Relaxed point defects in UZnO4 (Pbcn)

Each is one defect in a periodic cell, named by the atoms that it adds and removes. Nearby atoms may have rearranged, and its site needn't be the most stable one. Unless it was free, the lattice is the bulk crystal's, which may come from another functional.

Li in place of one Zn atom (LiO64U16Zn15, charge +1), loosely relaxed in r2SCAN:
96
Lattice="0 0 -10.4919 9.7294 0 -5.2459 0 -11.7477 0" pbc="T T T"
U 9.727 -9.757 -14.427
O 9.142 -5.063 -13.992
O 8.373 -2.351 -13.653
O 8.498 -11.092 -13.562
O 8.661 -8.251 -13.583
O 6.16 -6.515 -12.716
O 5.968 -3.569 -12.657
O 6.225 -9.439 -12.615
O 6.099 -0.725 -12.65
Zn 7.318 -11.044 -11.8
U 2.395 -7.9 -11.78
U 7.335 -7.901 -11.83
Zn 4.865 -5.201 -11.804
U 4.866 -2.02 -11.804
O 8.574 -6.543 -11.055
O 8.688 -3.597 -11.078
O 3.505 -9.44 -10.994
O 8.392 -9.446 -10.977
O 3.761 -3.569 -10.952
O 3.63 -0.726 -10.959
O 3.569 -6.516 -10.892
O 8.492 -0.749 -10.944
O 6.099 -11.035 -10.054
O 5.951 -8.155 -10.054
O 6.045 -5.155 -10.055
O 1.23 -11.093 -10.046
O 1.072 -8.252 -10.025
O 1.355 -2.353 -9.957
O 6.218 -2.314 -10.03
O 0.588 -5.071 -9.622
U 4.874 -9.705 -9.217
Li 0.022 -6.865 -9.163
Zn 4.868 -6.579 -9.18
U 7.293 -3.855 -9.216
U 2.438 -3.784 -9.155
Zn 2.484 -0.653 -9.176
Zn 7.283 -0.696 -9.176
O 3.802 -8.17 -8.377
O 8.642 -8.181 -8.379
O 8.511 -5.171 -8.372
O 3.613 -5.078 -8.361
O 8.385 -2.336 -8.394
O 3.542 -2.229 -8.36
O 8.505 -11.053 -8.327
O 3.658 -11.004 -8.323
O 1.369 -9.481 -7.387
O 6.2 -9.455 -7.406
O 1.31 -6.631 -7.363
O 6.026 -6.571 -7.431
O 1.212 -3.557 -7.365
O 5.929 -3.572 -7.414
O 1.226 -0.739 -7.394
O 6.115 -0.727 -7.412
Zn 2.441 -11.044 -6.555
Zn 7.29 -11.044 -6.564
U 7.263 -7.929 -6.577
Zn 0.181 -5.206 -6.565
Zn 4.865 -5.166 -6.558
U 4.867 -2.017 -6.56
U 9.709 -2.024 -6.578
U 2.465 -7.929 -6.539
Zn 9.549 -5.208 -6.549
U 0.019 -2.023 -6.541
O 8.415 -6.633 -5.758
O 8.518 -3.558 -5.753
O 3.53 -9.456 -5.712
O 8.361 -9.482 -5.73
O 3.701 -6.572 -5.688
O 3.801 -3.572 -5.704
O 3.615 -0.728 -5.707
O 8.504 -0.74 -5.726
O 1.226 -11.053 -4.791
O 6.072 -11.005 -4.796
O 6.116 -5.078 -4.758
O 6.187 -2.229 -4.758
O 1.088 -8.181 -4.738
O 5.927 -8.169 -4.74
O 1.218 -5.172 -4.745
O 1.346 -2.337 -4.724
U 7.29 -3.783 -3.966
U 0 -9.735 -3.937
U 4.859 -9.705 -3.901
Zn 0 -6.599 -3.935
Zn 4.862 -6.579 -3.937
U 2.437 -3.858 -3.901
Zn 2.448 -0.696 -3.943
Zn 7.247 -0.653 -3.941
O 3.632 -11.035 -3.065
O 3.778 -8.156 -3.063
O 3.685 -5.156 -3.061
O 3.513 -2.313 -3.087
O 1.238 -0.75 -2.175
O 1.338 -9.447 -2.14
O 1.155 -6.544 -2.062
O 1.042 -3.597 -2.04
Zn 2.412 -11.045 -1.318

Li in place of one Zn atom (LiO64U16Zn15, atomic moments summing to 1 μB), loosely relaxed in r2SCAN:
96
Lattice="0 0 -10.4919 9.7294 0 -5.2459 0 -11.7477 0" pbc="T T T"
O 9.142 -5.082 -13.988
O 8.493 -11.079 -13.566
O 8.659 -8.251 -13.583
O 8.38 -2.324 -13.635
O 6.159 -6.519 -12.706
O 6.223 -9.438 -12.609
O 5.951 -3.558 -12.638
O 6.092 -0.715 -12.649
Zn 7.318 -11.05 -11.802
U 2.399 -7.902 -11.781
U 7.332 -7.902 -11.828
Zn 4.865 -5.19 -11.802
U 4.863 -2.019 -11.802
O 8.576 -6.55 -11.054
O 8.673 -3.607 -11.064
O 3.51 -9.438 -10.997
O 8.393 -9.446 -10.976
O 3.773 -3.562 -10.966
O 3.637 -0.715 -10.954
O 3.572 -6.522 -10.901
O 8.493 -0.741 -10.941
O 6.105 -11.029 -10.05
O 6.054 -5.158 -10.054
O 1.24 -11.081 -10.04
O 1.077 -8.252 -10.023
O 5.949 -8.152 -10.048
O 1.344 -2.326 -9.971
O 6.225 -2.309 -10.023
O 0.587 -5.087 -9.633
U -0.001 -9.754 -9.182
U 4.872 -9.708 -9.217
Li 0.022 -6.869 -9.162
Zn 4.853 -6.562 -9.176
U 7.294 -3.855 -9.208
U 2.442 -3.796 -9.159
Zn 2.475 -0.679 -9.174
Zn 7.288 -0.698 -9.173
O 3.8 -8.178 -8.379
O 8.641 -8.179 -8.382
O 8.513 -5.174 -8.365
O 8.394 -2.33 -8.394
O 3.65 -11.001 -8.331
O 8.505 -11.043 -8.328
O 3.623 -5.108 -8.336
O 3.558 -2.218 -8.342
O 1.365 -9.482 -7.383
O 6.199 -9.461 -7.405
O 1.301 -6.646 -7.36
O 6.029 -6.587 -7.432
O 5.939 -3.576 -7.419
O 1.218 -0.728 -7.395
O 6.117 -0.715 -7.417
O 1.191 -3.546 -7.347
Zn 2.438 -11.051 -6.559
Zn 7.295 -11.052 -6.558
U 7.263 -7.933 -6.576
Zn 0.172 -5.202 -6.582
Zn 4.858 -5.167 -6.564
U 0.007 -2.027 -6.553
U 4.863 -2.019 -6.565
U 9.723 -2.026 -6.567
U 2.465 -7.934 -6.539
Zn 9.559 -5.204 -6.535
O 8.425 -6.645 -5.761
O 8.539 -3.544 -5.781
O 3.533 -9.461 -5.711
O 8.368 -9.482 -5.734
O 3.697 -6.589 -5.686
O 3.788 -3.573 -5.706
O 3.614 -0.716 -5.703
O 8.517 -0.727 -5.723
O 1.229 -11.043 -4.787
O 6.083 -10.999 -4.786
O 1.214 -5.178 -4.756
O 6.086 -5.113 -4.794
O 6.167 -2.202 -4.788
O 1.091 -8.18 -4.733
O 5.93 -8.177 -4.736
O 1.337 -2.328 -4.728
U 7.269 -3.794 -3.974
U 0.001 -9.726 -3.935
U 4.863 -9.709 -3.898
Zn 0.001 -6.589 -3.934
Zn 4.872 -6.566 -3.939
U 2.439 -3.861 -3.909
Zn 2.446 -0.699 -3.944
Zn 7.257 -0.674 -3.94
O 3.628 -11.03 -3.065
O 3.782 -8.156 -3.065
O 3.678 -5.164 -3.058
O 3.508 -2.306 -3.091
O 1.241 -0.74 -2.176
O 1.339 -9.447 -2.138
O 1.153 -6.552 -2.062
O 1.057 -3.605 -2.052
Zn 2.415 -11.05 -1.313
